Relaxed crystal structures

Ba2MnZnSb2F2 (P-4m2), relaxed in r2SCAN:
{"group": "P-4m2", "cell": {"a": 4.45, "c": 9.867}, "sites": [["Ba", "2g", 0, 0.5, 0.6476], ["Mn", "1a", 0, 0, 0], ["Zn", "1b", 0.5, 0.5, 0], ["Sb", "2g", 0, 0.5, 0.165], ["F", "1c", 0.5, 0.5, 0.5], ["F", "1d", 0, 0, 0.5]]}

Ba2Mn2SbAsF2 (P4mm), relaxed in r2SCAN:
{"group": "P4mm", "cell": {"a": 4.365, "c": 9.768}, "sites": [["Ba", "1b", 0.5, 0.5, 0.372], ["Ba", "1a", 0, 0, 0.6786], ["Mn", "2c", 0.5, 0, 0.0058], ["Sb", "1a", 0, 0, 0.1762], ["As", "1b", 0.5, 0.5, 0.8613], ["F", "2c", 0.5, 0, 0.5249]]}

Ba2Mn2SbPF2 (P4mm), relaxed in r2SCAN:
{"group": "P4mm", "cell": {"a": 4.308, "c": 9.766}, "sites": [["Ba", "1b", 0.5, 0.5, 0.376], ["Ba", "1a", 0, 0, 0.6884], ["Mn", "2c", 0.5, 0, 0.005], ["Sb", "1a", 0, 0, 0.1777], ["P", "1b", 0.5, 0.5, 0.8735], ["F", "2c", 0.5, 0, 0.532]]}

Ba2Mn2SbAsF2 (P4/nmm), relaxed in r2SCAN:
{"group": "P4/nmm", "origin": 2, "cell": {"a": 4.369, "c": 19.506}, "sites": [["Ba", "2c", 0.25, 0.25, 0.8364], ["Ba", "2c", 0.25, 0.25, 0.3169], ["Mn", "2a", 0.75, 0.25, 0], ["Mn", "2b", 0.75, 0.25, 0.5], ["As", "2c", 0.25, 0.25, 0.0722], ["Sb", "2c", 0.25, 0.25, 0.5852], ["F", "4f", 0.75, 0.25, 0.2402]]}

Ba2Mn2SbAsF2 (Pmma), relaxed in r2SCAN:
{"group": "Pmma", "cell": {"a": 6.184, "b": 6.221, "c": 9.714}, "sites": [["Ba", "2e", 0.25, 0, 0.6522], ["Ba", "2f", 0.25, 0.5, 0.3461], ["Mn", "4g", 0, 0.2651, 0], ["Sb", "2e", 0.25, 0, 0.1624], ["As", "2f", 0.25, 0.5, 0.8488], ["F", "4h", 0, 0.2531, 0.5]]}
